Relaxed surfaces of CaReB4 (Cmmm)

Miller indices refer to the conventional cell with roughly a = 7.4 Å, b = 9.5 Å, c = 3.6 Å. A slab's termination, or an adsorbate's site, needn't be the most stable one. Unless it was free, the lattice is the bulk crystal's, which may come from another functional.

A (010) slab (16 B, 4 Ca and 4 Re atoms), relaxed in RPBE:
24
Lattice="3.5646 0 0 0 7.444 0 0 0 23.6055" pbc="T T F"
Ca 0 0 7.396
B 1.782 1.991 8.112
B 1.782 5.453 8.112
B 1.782 3.722 8.466
Re 0 2.459 9.289
Re 0 4.985 9.289
B 1.782 0.906 9.481
B 1.782 6.538 9.481
B 1.782 3.722 10.297
B 1.782 2.075 10.921
B 1.782 5.369 10.921
Ca 0 0 11.331
Ca 0 3.722 12.274
B 1.782 1.647 12.684
B 1.782 5.797 12.684
B 1.782 0 13.309
B 1.782 2.816 14.125
B 1.782 4.628 14.125
Re 0 1.263 14.317
Re 0 6.181 14.317
B 1.782 0 15.139
B 1.782 1.731 15.493
B 1.782 5.713 15.493
Ca 0 3.722 16.209

A (010) slab with H added as an adsorbate (32 B, 8 Ca, 1 H and 8 Re atoms), relaxed in RPBE with the first 30 atoms held:
49
Lattice="7.1292 0 0 0 7.444 0 0 0 23.6055" pbc="T T F"
Ca 0 0 6.146
Ca 3.565 0 6.146
B 1.782 1.991 6.862
B 5.347 1.991 6.862
B 1.782 5.453 6.862
B 5.347 5.453 6.862
B 1.782 3.722 7.216
B 5.347 3.722 7.216
Re 0 2.459 8.039
Re 3.565 2.459 8.039
Re 0 4.985 8.039
Re 3.565 4.985 8.039
B 1.782 0.906 8.231
B 5.347 0.906 8.231
B 1.782 6.538 8.231
B 5.347 6.538 8.231
B 1.782 3.722 9.047
B 5.347 3.722 9.047
B 1.782 2.075 9.671
B 5.347 2.075 9.671
B 1.782 5.369 9.671
B 5.347 5.369 9.671
Ca 0 0 10.081
Ca 3.565 0 10.081
Ca 0 3.722 11.024
Ca 3.565 3.722 11.024
B 1.782 1.647 11.434
B 5.347 1.647 11.434
B 1.782 5.797 11.434
B 5.347 5.797 11.434
B 1.782 7.44 12.054
B 5.347 7.435 12.071
B 1.782 2.816 12.863
B 5.347 2.823 12.873
B 1.782 4.636 12.869
B 5.347 4.65 12.896
Re 0.008 6.201 13.016
Re 3.557 6.201 13.016
Re 0.005 1.268 13.07
Re 3.56 1.268 13.07
B 1.782 7.425 13.876
B 5.347 7.415 13.892
B 1.782 1.721 14.233
B 5.347 1.712 14.215
B 1.782 5.687 14.269
B 5.347 5.703 14.323
Ca 0.018 3.752 14.921
Ca 3.547 3.752 14.921
H 5.347 5.249 15.499

A (131) slab (40 B, 10 Ca and 10 Re atoms), relaxed in r2SCAN:
60
Lattice="6.9753 0 0 -2.1213 7.9088 0 0 0 25.1318" pbc="T T F"
Ca 4.354 6.248 7.705
B -0.216 7.707 7.724
B 0.621 0.953 7.755
Re 2.53 1.831 7.781
B 4.018 3.44 7.805
Ca -0.039 3.511 8.126
B 1.704 5.657 8.104
B 2.582 4.168 8.401
B 4.736 2.036 8.464
B 0.15 6.239 8.539
Re 1.789 7.813 8.548
B 6.057 0.831 8.578
B 3.524 1.77 9.819
B 2.197 2.939 9.75
Re 4.38 3.959 9.903
B -0.935 5.562 9.853
B 3.52 7.629 10.052
Ca 1.29 0.33 10.205
Re 5.662 1.958 10.622
Ca 1.784 5.511 10.626
B 4.466 6.158 10.608
B 3.964 0.327 10.763
B -0.467 4.108 10.783
B 0.819 2.912 10.879
B 5.322 3.783 12.042
B 4.025 4.989 11.994
Re -0.824 5.951 12.189
B 0.875 7.597 12.169
B 0.386 1.785 12.262
Ca 3.077 2.396 12.341
Ca 3.567 7.571 12.791
B 1.403 0.273 12.87
Re 0.492 4.017 12.943
B 5.769 2.37 12.963
B 2.619 4.978 13.138
B 1.322 6.184 13.09
B 0.135 5.86 14.349
B -1.151 7.056 14.253
B 4.801 1.732 14.369
Re 3.103 0.101 14.51
B 2.178 3.809 14.524
Ca 4.86 4.456 14.506
Ca 0.5 1.729 14.927
B 3.124 2.339 15.08
Re 2.264 6.008 15.229
B 5.241 0.288 15.313
B 0.603 4.405 15.279
B 4.447 7.029 15.381
B 2.708 1.227 16.554
Re 4.855 2.155 16.584
B -0.481 3.728 16.593
B 4.029 0.023 16.668
B 4.062 5.799 16.73
B 4.94 4.311 17.027
Ca -0.292 6.457 17.006
B 2.626 6.528 17.327
Re 6.235 0.228 17.351
B 1.168 1.105 17.376
B -0.115 2.26 17.408
Ca 2.29 3.72 17.427

A (221) slab (40 B, 10 Ca and 10 Re atoms), relaxed in r2SCAN:
60
Lattice="6.0142 0 0 1.4779 9.1611 0 0 0 25.1642" pbc="T T F"
B 2.966 3.154 7.578
Ca 5.989 5.964 7.602
B 4.498 3.685 7.691
B 5.128 8.584 7.837
B 1.475 3.72 7.949
B 6.771 8.543 7.882
Ca 1.423 0.811 8.035
Re 4.369 1.452 8.08
B 5.973 3.099 8.401
Re 2.967 5.168 8.402
B 2.035 7.419 8.605
B 3.884 7.48 8.557
B 5.56 1.867 9.828
B 4.443 6.301 9.825
Re 4.514 3.893 9.927
B 3.613 1.794 9.954
B 1.538 6.218 9.963
Ca 6.011 8.401 10.248
Ca 1.518 3.457 10.597
B 3.05 5.583 10.646
B 5.925 5.711 10.564
Re 2.981 7.94 10.665
B 0.637 0.915 10.924
B 2.446 0.942 10.921
B 3.57 4.524 12.008
B 5.42 4.565 11.966
Re 4.492 6.684 12.147
B 4.439 9.02 12.189
B 1.571 8.927 12.28
Ca 4.535 1.999 12.438
Ca 1.479 6.178 12.726
B 5.921 8.411 12.885
Re 1.522 1.493 13.017
B 3.053 8.319 12.975
B 0.594 3.612 13.198
B 2.445 3.653 13.156
B 3.568 7.235 14.243
B 5.377 7.262 14.24
Re 3.034 0.237 14.5
B 2.964 2.594 14.518
B 6.103 2.466 14.6
Ca 4.497 4.72 14.567
Ca 1.482 8.937 14.916
B 4.476 1.959 15.202
Re 1.5 4.284 15.237
B 2.401 6.383 15.21
B 1.571 1.876 15.34
B 6.468 6.31 15.337
B 2.13 0.697 16.607
B 3.979 0.758 16.559
Re 3.047 3.009 16.762
B 6.055 5.078 16.763
Re 1.645 6.725 17.084
Ca 4.591 7.366 17.129
B 4.539 4.457 17.215
B 2.364 8.754 17.327
B 6.735 8.795 17.283
B 1.517 4.492 17.473
Ca 6.04 2.213 17.563
B 3.048 5.023 17.586

A (110) slab (16 B, 4 Ca and 4 Re atoms), relaxed in r2SCAN:
24
Lattice="3.5334 0 0 0 6.0142 0 0 0 25.2943" pbc="T T F"
B 1.767 2.299 7.687
B 1.767 3.938 7.739
Ca 0 0.028 7.883
Re 0 3.046 8.682
B 1.767 1.517 9.201
B 1.767 4.481 9.424
B 1.767 0.07 10.125
B 1.767 2.951 10.308
Re 0 1.523 10.674
Ca 0 4.531 11.504
B 1.767 0.585 11.898
B 1.767 2.432 11.951
B 1.767 3.582 13.344
B 1.767 5.429 13.397
Ca 0 1.483 13.79
Re 0 4.491 14.62
B 1.767 3.063 14.986
B 1.767 5.944 15.169
B 1.767 1.533 15.87
B 1.767 4.497 16.093
Re 0 2.968 16.612
Ca 0 5.986 17.411
B 1.767 2.076 17.555
B 1.767 3.715 17.608

A (010) slab (24 B, 6 Ca and 6 Re atoms), relaxed in r2SCAN:
36
Lattice="3.5334 0 0 0 7.3867 0 0 0 28.2918" pbc="T T F"
Ca 0 0 7.415
B 1.767 1.973 8.113
B 1.767 5.414 8.113
B 1.767 3.693 8.46
Re 0 2.444 9.274
Re 0 4.943 9.274
B 1.767 0.903 9.474
B 1.767 6.484 9.474
B 1.767 3.693 10.279
B 1.767 2.066 10.901
B 1.767 5.321 10.901
Ca 0 0 11.299
Ca 0 3.693 12.247
B 1.767 1.66 12.659
B 1.767 5.727 12.659
B 1.767 0 13.27
Re 0 1.234 14.146
B 1.767 2.753 14.146
B 1.767 4.634 14.146
Re 0 6.153 14.146
B 1.767 0 15.021
B 1.767 1.66 15.633
B 1.767 5.727 15.633
Ca 0 3.693 16.044
Ca 0 0 16.993
B 1.767 2.066 17.391
B 1.767 5.321 17.391
B 1.767 3.693 18.013
B 1.767 0.903 18.818
B 1.767 6.484 18.818
Re 0 2.444 19.018
Re 0 4.943 19.018
B 1.767 3.693 19.832
B 1.767 1.973 20.179
B 1.767 5.414 20.179
Ca 0 0 20.876

A (021) slab (64 B, 16 Ca and 16 Re atoms), relaxed in r2SCAN:
96
Lattice="6.9753 0 0 -0.847 12.5326 0 0 0 26.3572" pbc="T T F"
Ca 4.444 7.134 7.692
Ca 1.292 0.8 7.77
B 2.672 5.074 7.857
B 1.81 6.448 7.868
B 3.606 2.268 8.194
B -0.253 8.533 8.222
B 2.309 3.357 8.541
B 3.98 0.7 8.639
B 0.153 6.886 8.551
B 5.477 9.557 8.663
Re 4.265 4.209 8.933
Re 5.56 2.101 9.004
Re 1.774 8.271 8.956
Re 0.443 10.364 9.028
B 0.794 2.902 9.378
B 6.026 5.741 9.41
B 3.936 9.149 9.439
B 2.116 12.012 9.408
B 6.478 4.077 9.723
B 2.622 10.308 9.737
Ca 4.82 11.721 9.97
Ca 1.732 5.433 10.183
B 0.421 1.346 10.333
B 0.546 12.331 10.346
B 4.48 6.069 10.355
B 3.522 7.62 10.366
Ca 3.025 1.929 10.729
Ca 6.151 8.153 10.749
B 5.322 3.346 10.864
B 1.449 9.588 10.881
B 5.754 1.652 11.211
B 4.027 4.463 11.207
B 1.883 7.929 11.223
B 0.114 10.722 11.232
Re 0.454 3.189 11.75
Re 2.24 11.553 11.74
Re 6.162 5.296 11.77
Re 3.575 9.485 11.765
B 4.773 0.582 12.282
B 2.621 4.048 12.303
B 0.888 6.846 12.313
B 5.693 10.308 12.296
B 4.39 11.451 12.644
B 1.334 5.183 12.675
Ca 0.491 0.309 12.884
Ca 3.581 6.586 12.891
B 3.176 0.866 13.164
B 2.167 2.483 13.165
B 6.267 7.135 13.192
B 5.257 8.752 13.193
Ca 4.853 3.032 13.466
Ca 0.967 9.308 13.473
B 0.125 4.435 13.682
B 3.197 10.699 13.713
B 0.57 2.772 14.044
B 5.813 5.57 14.054
B 3.661 9.036 14.075
B 1.894 11.842 14.061
Re 4.859 0.132 14.592
Re 2.272 4.322 14.587
Re 1.004 6.429 14.607
Re 5.347 10.597 14.617
B 6.551 1.689 15.134
B 2.679 7.965 15.147
B 0.497 11.428 15.125
B 4.407 5.155 15.15
B 0.01 0.03 15.477
B 3.112 6.272 15.494
Ca 2.283 1.465 15.608
Ca 5.408 7.689 15.629
B 4.912 1.997 15.991
B 3.954 3.549 16.002
B 1.037 8.272 16.024
B 0.065 9.82 16.011
Ca -0.273 4.185 16.174
Ca 2.767 10.429 16.387
B 1.956 5.541 16.634
B 4.965 11.842 16.62
B 4.498 0.469 16.918
B 2.408 3.877 16.948
B 5.471 10.139 16.949
B 0.664 6.715 16.98
Re 0.169 11.786 17.329
Re 6.66 1.347 17.402
Re 4.169 5.409 17.424
Re 2.874 7.517 17.353
B 2.957 0.061 17.694
B 4.454 8.918 17.718
B 1.305 2.732 17.806
B 6.125 6.261 17.816
B 1.711 1.085 18.135
B 4.828 7.35 18.163
B 6.624 3.17 18.489
B 5.762 4.544 18.501
Ca 0.166 8.817 18.588
Ca 3.99 2.484 18.666

A (151) slab (56 B, 14 Ca and 14 Re atoms), relaxed in r2SCAN:
84
Lattice="8.1883 0 0 0.2823 9.2753 0 0 0 26.4741" pbc="T T F"
Ca 4.916 1.967 7.442
B 7.431 1.021 7.725
Re 0.683 8.542 8.202
B 0.776 1.542 8.341
B 2.449 7.367 8.415
B 5.008 8.739 8.423
B 2.296 2.272 8.493
Re 2.719 0.181 8.609
B 6.666 9.226 8.611
B 1.033 6.497 8.686
Ca 3.302 4.843 9.046
Ca 6.58 6.541 8.965
B 5.827 3.836 9.208
B 3.998 7.551 9.196
Re 7.059 1.994 9.578
B 0.717 5.217 9.831
B 0.765 0.626 9.947
B 3.289 2.088 9.87
B 7.396 4.226 9.964
B 7.748 8.935 10.12
B 4.919 2.745 10.236
Re 1.089 2.966 10.156
B 4.398 6.667 10.75
B 2.242 0.918 10.813
Ca 4.869 0.117 10.874
Ca 1.833 7.541 10.912
Re 5.54 4.704 11.306
B 1.722 4.83 11.376
B 7.421 3.346 11.534
B 7.393 7.909 11.514
B 5.905 6.972 11.633
B 5.946 2.428 11.726
B 3.409 5.517 11.793
Re 7.771 5.612 11.834
B 2.604 0.168 12.444
Ca 8.194 0.978 12.428
Ca 3.314 2.835 12.422
B 0.713 3.65 12.422
Re 4.03 7.447 12.962
B 8.37 7.547 13.015
B 5.903 6.085 13.147
B 5.592 1.385 13.159
B 4.092 0.452 13.327
B 4.403 5.152 13.315
B 1.907 8.265 13.459
Re 6.247 8.366 13.512
Ca 1.801 5.558 14.046
B 7.391 6.368 14.03
B 1.094 2.887 14.052
Ca 6.682 3.702 14.052
Re 2.224 0.925 14.64
B 6.586 1.019 14.681
B 4.049 4.109 14.748
B 4.372 8.84 14.841
B 2.574 3.19 14.94
B 2.885 7.903 14.96
B 0.085 1.707 15.098
Re 4.456 1.833 15.168
Ca 5.126 6.42 15.6
Ca 0.256 8.271 15.562
B 7.754 5.618 15.661
B 5.879 9.145 15.724
B 5.076 3.792 16.238
Re 0.718 3.571 16.318
B 2.53 6.877 16.354
B 2.599 2.311 16.51
B 1.042 5.911 16.527
B 1.09 1.32 16.643
B 6.706 4.448 16.604
Re 2.937 4.542 16.896
B 4.168 2.7 17.266
B 6.279 8.261 17.278
Ca 6.694 1.693 17.428
Ca 3.698 9.271 17.509
B 0.774 0.04 17.788
Re 7.277 6.356 17.865
B 3.612 6.586 17.863
B 7.699 4.265 17.981
B 1.031 4.994 18.133
B 5.269 7.073 18.051
B 7.828 8.445 18.059
Re 1.407 7.27 18.273
B 2.565 5.516 18.749
Ca 5.079 4.569 19.032

A (150) slab (48 B, 12 Ca and 12 Re atoms), relaxed in r2SCAN:
72
Lattice="3.5334 0 0 0 19.067 0 0 0 27.9323" pbc="T T F"
B 1.767 0.052 7.797
Ca 0 13.79 8.361
B 1.767 17.554 8.438
B 1.767 15.856 8.573
B 1.767 1.331 8.796
Re 0 0.013 8.924
B 1.767 12.078 9.526
Re 0 16.622 9.577
B 1.767 15.174 10.15
Ca 0 2.947 10.169
Ca 0 6.613 10.205
B 1.767 10.505 10.289
B 1.767 18.059 10.25
B 1.767 8.769 10.407
B 1.767 0.728 10.465
B 1.767 13.438 10.585
Re 0 11.899 10.784
B 1.767 4.896 11.246
B 1.767 16.657 11.249
Re 0 9.469 11.38
B 1.767 1.611 11.999
B 1.767 8.027 11.965
B 1.767 10.939 12.059
Ca 0 14.771 12.133
Ca 0 18.588 12.136
B 1.767 3.382 12.156
B 1.767 12.67 12.255
B 1.767 6.264 12.389
Re 0 4.795 12.74
B 1.767 16.71 13.05
B 1.767 9.514 13.061
Re 0 2.402 13.327
B 1.767 0.924 13.721
B 1.767 13.506 13.842
B 1.767 3.797 13.883
Ca 0 7.64 13.975
Ca 0 11.427 13.958
B 1.767 15.27 14.05
B 1.767 5.561 14.091
B 1.767 18.143 14.211
Re 0 16.665 14.606
B 1.767 2.357 14.883
B 1.767 9.553 14.872
Re 0 14.272 15.193
B 1.767 12.803 15.543
B 1.767 6.397 15.677
Ca 0 0.479 15.797
Ca 0 4.296 15.799
B 1.767 15.685 15.776
B 1.767 8.128 15.873
B 1.767 17.456 15.933
B 1.767 11.04 15.967
Re 0 9.598 16.552
B 1.767 2.41 16.684
B 1.767 14.171 16.686
Re 0 7.168 17.149
B 1.767 5.629 17.347
B 1.767 10.298 17.526
B 1.767 18.339 17.467
B 1.767 8.562 17.643
B 1.767 1.008 17.682
Ca 0 12.454 17.728
B 1.767 3.893 17.783
Ca 0 16.12 17.763
Re 0 2.445 18.356
B 1.767 6.989 18.407
Re 0 19.054 19.009
B 1.767 17.736 19.136
B 1.767 3.211 19.359
B 1.767 1.513 19.494
Ca 0 5.277 19.571
B 1.767 19.015 20.135

A (331) slab (56 B, 14 Ca and 14 Re atoms), relaxed in r2SCAN:
84
Lattice="6.0142 0 0 1.4779 12.0976 0 0 0 26.6085" pbc="T T F"
Ca 6.021 2.264 7.374
B 4.462 11.686 7.746
B 4.516 0.136 7.751
B 1.495 0.22 8.018
B 3.71 3.832 8.043
B 2.091 3.832 8.132
Re 2.982 1.739 8.199
Re 5.859 10.129 8.528
B 1.451 11.815 8.548
Ca 2.91 9.533 8.636
B 5.126 8.133 8.682
B 6.785 8.096 8.731
Ca 5.971 5.485 9.002
B 4.503 3.141 9.385
B 1.52 3.062 9.587
B 2.034 7.168 9.644
B 3.88 7.2 9.586
Re 2.972 5.016 9.743
Re 4.52 0.778 9.922
B 5.941 2.731 10.238
B 7.049 10.892 10.17
B 3.069 2.571 10.315
B 5.095 10.846 10.309
Ca 1.504 0.526 10.666
B 4.435 6.311 11.064
Ca 6.018 8.42 11.082
B 1.551 6.222 11.191
B 2.112 10.193 11.42
B 3.92 10.219 11.402
Re 4.477 4.031 11.491
Re 2.985 8.068 11.57
B 3.578 1.861 11.846
B 5.421 1.897 11.802
B 5.923 5.844 11.862
B 3.054 5.778 12.009
Ca 1.49 3.643 12.269
Ca 6.016 11.556 12.709
B 4.44 9.414 12.851
B 1.569 9.338 12.963
B 2.439 1.22 13.125
B 0.596 1.202 13.178
Re 4.493 7.132 13.264
Re 3 11.158 13.344
B 5.418 4.99 13.43
B 3.576 4.972 13.483
B 5.923 8.952 13.645
B 3.052 8.876 13.758
Ca 1.476 6.734 13.899
Ca 4.524 2.549 14.34
B 2.96 0.414 14.6
B 0.091 0.348 14.746
B 0.593 4.295 14.806
B 2.436 4.331 14.762
Re 4.507 10.222 15.039
Re 1.537 2.161 15.118
B 3.572 8.071 15.206
B 5.38 8.097 15.188
B 5.941 12.067 15.418
Ca 1.474 9.87 15.527
B 3.058 11.979 15.545
Ca 4.51 5.666 15.942
B 2.945 3.621 16.294
B 2.397 7.444 16.3
B 6.087 3.461 16.37
B 6.458 7.397 16.438
Re 1.495 5.414 16.687
Re 3.042 1.176 16.866
B 4.494 3.13 17.021
B 3.612 11.09 17.022
B 5.458 11.121 16.965
B 1.511 3.051 17.224
Ca 6.057 0.707 17.606
B 2.366 10.157 17.926
B 6.722 10.194 17.877
Ca 4.582 8.757 17.973
B 6.041 6.475 18.061
Re 1.633 8.16 18.081
Re 3.032 4.453 18.41
B 3.923 2.361 18.477
B 2.304 2.36 18.566
B 4.519 5.972 18.591
B 1.499 6.056 18.858
B 3.03 6.604 18.863
Ca 6.007 3.929 19.235

A (021) slab (32 B, 8 Ca and 8 Re atoms), relaxed in r2SCAN with the first 18 atoms held:
48
Lattice="6.9753 0 0 -3.0642 6.2663 0 0 0 26.0683" pbc="T T F"
B 1.203 1.655 11.237
B 2.953 4.459 11.237
Re -0.486 3.207 11.761
Re 0.817 5.294 11.761
B 2.193 0.579 12.286
B 4.354 4.042 12.286
B -1.328 5.183 12.653
Ca 6.471 0.315 12.89
B 3.79 0.874 13.179
B 4.791 2.477 13.179
Ca 2.11 3.037 13.468
B -0.131 4.435 13.704
B -0.587 2.772 14.071
B 1.163 5.576 14.071
Re 2.091 0.145 14.596
Re 4.7 4.324 14.596
B 0.403 1.697 15.12
B 2.564 5.159 15.12
Ca 5.628 0.841 7.708
B 1.234 0.201 7.913
B 4.273 5.069 7.913
B 3.358 2.258 8.31
B 2.943 0.623 8.593
B 4.645 3.349 8.593
Re 1.332 1.995 8.935
Re 2.704 4.193 8.935
B -0.806 2.907 9.407
B 0.946 5.713 9.407
B 0.497 4.044 9.734
Ca -1.73 5.434 10.177
B -0.419 1.355 10.331
B 2.51 6.047 10.331
Ca 3.929 1.901 10.739
B 1.633 3.334 10.876
B 6.954 0.013 15.481
Ca 4.657 1.447 15.605
B 2.063 2.001 15.982
B 3.02 3.534 15.982
Ca 0.302 4.165 16.37
B -1.909 5.545 16.623
B 2.456 0.459 16.945
B 4.578 3.859 16.945
Re 0.254 1.285 17.318
Re 2.868 5.474 17.318
B 4.006 0.043 17.709
B 5.632 2.649 17.709
B 5.253 1.075 18.155
Ca 2.967 2.502 18.59

A (100) slab (48 B, 12 Ca and 12 Re atoms), relaxed in r2SCAN:
72
Lattice="7.0669 0 0 0 9.493 0 0 0 26.1001" pbc="T T F"
Ca 3.617 1.859 7.476
Ca 6.992 1.859 7.476
B 5.305 3.814 7.528
B 1.771 4.747 8.268
B 5.305 0.002 8.512
Re 3.882 4.763 8.748
Re 6.727 4.763 8.748
B 1.771 9.458 8.874
B 1.771 3.298 9.114
B 1.771 6.19 9.1
B 5.305 3.16 9.188
B 5.305 6.309 9.166
B 1.771 1.572 9.491
B 1.771 7.878 9.495
B 5.305 7.987 9.529
B 5.305 1.494 9.572
Re 3.623 9.471 9.883
Re 6.987 9.471 9.883
B 1.771 4.723 10.188
B 5.305 4.716 10.383
B 1.771 0.871 11.136
B 1.771 8.584 11.136
B 5.305 0.888 11.214
Ca 0.02 2.852 11.197
Ca 3.522 2.852 11.197
Ca 0.019 6.637 11.186
Ca 3.523 6.637 11.186
B 5.305 8.588 11.199
B 1.771 4.743 12.141
B 5.305 4.73 12.172
Re 0.017 0.006 12.379
Re 3.526 0.006 12.379
B 1.771 1.481 12.818
B 5.305 1.491 12.823
B 1.771 7.996 12.814
B 5.305 7.987 12.816
B 1.771 3.249 13.226
B 5.305 3.239 13.221
B 1.771 6.228 13.23
B 5.305 6.237 13.227
Re 0.017 4.724 13.664
Re 3.526 4.724 13.664
B 5.305 0 13.872
B 1.771 9.481 13.903
Ca 0.02 1.879 14.847
Ca 3.522 1.879 14.847
B 5.305 3.842 14.829
B 5.305 5.636 14.845
B 1.771 3.86 14.908
B 1.771 5.64 14.908
Ca 0.019 7.587 14.858
Ca 3.523 7.587 14.858
B 5.305 0.015 15.661
B 1.771 0.008 15.855
Re 3.623 4.753 16.161
Re 6.987 4.753 16.161
B 5.305 3.236 16.472
B 5.305 6.237 16.515
B 1.771 6.346 16.549
B 1.771 3.159 16.552
B 1.771 1.432 16.93
B 5.305 1.57 16.856
B 5.305 7.915 16.878
B 1.771 8.034 16.943
B 1.771 4.766 17.17
Re 3.882 9.461 17.296
Re 6.727 9.461 17.296
B 5.305 4.728 17.532
B 1.771 9.476 17.776
B 5.305 0.916 18.516
Ca 3.617 2.871 18.568
Ca 6.992 2.871 18.568

A (120) slab (48 B, 12 Ca and 12 Re atoms), relaxed in r2SCAN:
72
Lattice="3.5334 0 0 0 17.5605 0 0 0 29.3048" pbc="T T F"
B 1.767 15.696 7.785
B 1.767 17.231 8.328
B 1.767 14.398 8.863
Re 0 15.981 8.863
Ca 0 1.564 9.147
B 1.767 12.843 9.538
B 1.767 3.771 9.694
Ca 0 10.762 10.016
B 1.767 17.131 10.107
Re 0 13.835 10.231
B 1.767 5.265 10.331
B 1.767 15.42 10.435
B 1.767 2.551 10.895
Re 0 4.179 10.907
Ca 0 7.311 11.156
B 1.767 12.646 11.245
B 1.767 0.881 11.29
B 1.767 9.452 11.541
B 1.767 14.402 11.819
B 1.767 5.302 12.092
Ca 0 16.531 12.063
B 1.767 11.11 12.197
Re 0 2.09 12.291
B 1.767 3.555 12.419
B 1.767 8.314 12.884
Re 0 9.832 12.989
B 1.767 0.793 13.138
B 1.767 6.591 13.286
Ca 0 12.914 13.257
B 1.767 15.032 13.513
B 1.767 2.526 13.801
B 1.767 10.979 14.031
Ca 0 4.641 14.078
B 1.767 16.761 14.169
Re 0 7.747 14.298
B 1.767 9.248 14.391
B 1.767 13.986 14.914
Re 0 15.487 15.007
B 1.767 6.473 15.136
Ca 0 1.032 15.227
B 1.767 12.254 15.273
B 1.767 3.147 15.504
B 1.767 8.201 15.792
Ca 0 10.319 16.048
B 1.767 16.642 16.019
B 1.767 4.88 16.166
Re 0 13.401 16.316
B 1.767 14.919 16.421
B 1.767 2.118 16.885
Re 0 3.583 17.014
B 1.767 12.123 17.108
B 1.767 0.371 17.213
Ca 0 6.703 17.241
B 1.767 8.832 17.485
B 1.767 13.782 17.763
B 1.767 4.792 18.015
B 1.767 10.588 18.06
Ca 0 15.923 18.148
Re 0 1.494 18.398
B 1.767 3.122 18.41
B 1.767 7.814 18.87
B 1.767 0.408 18.973
Re 0 9.399 19.073
B 1.767 6.103 19.198
Ca 0 12.471 19.288
B 1.767 1.903 19.611
B 1.767 10.391 19.766
Ca 0 4.109 20.157
Re 0 7.252 20.442
B 1.767 8.836 20.442
B 1.767 6.002 20.977
B 1.767 7.537 21.52

A (241) slab (48 B, 12 Ca and 12 Re atoms), relaxed in r2SCAN:
72
Lattice="6.9753 0 0 -0.3314 10.2173 0 0 0 25.7184" pbc="T T F"
B 1.97 10.184 7.69
Ca 5.112 0.192 8.018
Re 0.403 8.67 8.006
B 0.924 0.613 8.204
B 5.502 7.798 8.201
B -0.184 6.66 8.457
B 2.67 8.951 8.555
Ca 4.397 5.211 8.704
B 3.967 7.856 9.002
Re 1.825 6.97 9.225
B 4.166 2.59 9.32
B 1.737 4.771 9.266
Re 2.578 1.072 9.569
B 0.178 5.425 9.564
B 0.044 10.167 9.729
Ca -0.029 2.743 9.794
B 2.64 3.364 9.835
B 1.391 9.062 9.998
B 4.723 1.357 10.427
B 3.553 7.112 10.705
Ca 6.144 7.749 10.737
Re 3.511 9.422 10.725
B 5.988 0.214 10.783
B 6.052 5.066 11.003
B 1.841 7.879 11.271
B 2.21 2.481 11.418
Re 4.363 3.493 11.37
B 4.481 5.806 11.586
B 3.513 1.307 11.725
Ca 1.791 5.182 11.75
B 6.5 3.874 12.203
Ca 1.276 0.03 12.327
B 5.22 9.64 12.377
Re 5.659 1.749 12.524
B 0.808 2.716 12.52
B 0.895 7.566 12.785
B 3.959 0.149 12.934
B 4.046 4.999 13.198
Re 6.171 5.966 13.195
B 6.278 8.293 13.342
Ca 3.578 7.685 13.391
B 5.329 3.841 13.515
Ca 3.064 2.533 13.969
B 1.342 6.408 13.994
B 0.373 1.91 14.133
Re 0.491 4.222 14.349
B 2.644 5.234 14.3
B 2.682 10.054 14.447
B 5.778 2.649 14.716
B 5.842 7.501 14.935
B 1.301 0.603 15.013
Re 1.012 8.511 14.993
Ca 5.354 10.184 14.982
B 0.131 6.358 15.292
B 3.131 8.871 15.72
B 2.214 4.352 15.883
Ca 4.884 4.972 15.924
B 4.479 7.766 15.989
Re 2.276 6.644 16.15
B 4.676 2.291 16.154
B 0.688 5.125 16.398
Re 3.029 0.745 16.493
B 3.117 2.944 16.452
B 0.555 10.077 16.716
Ca 0.457 2.505 17.014
B 1.853 8.982 17.164
B 5.038 1.056 17.261
B 3.93 7.102 17.514
B 5.996 10.135 17.518
Ca 6.717 7.523 17.701
Re 4.12 9.263 17.712
B 2.553 7.749 18.028
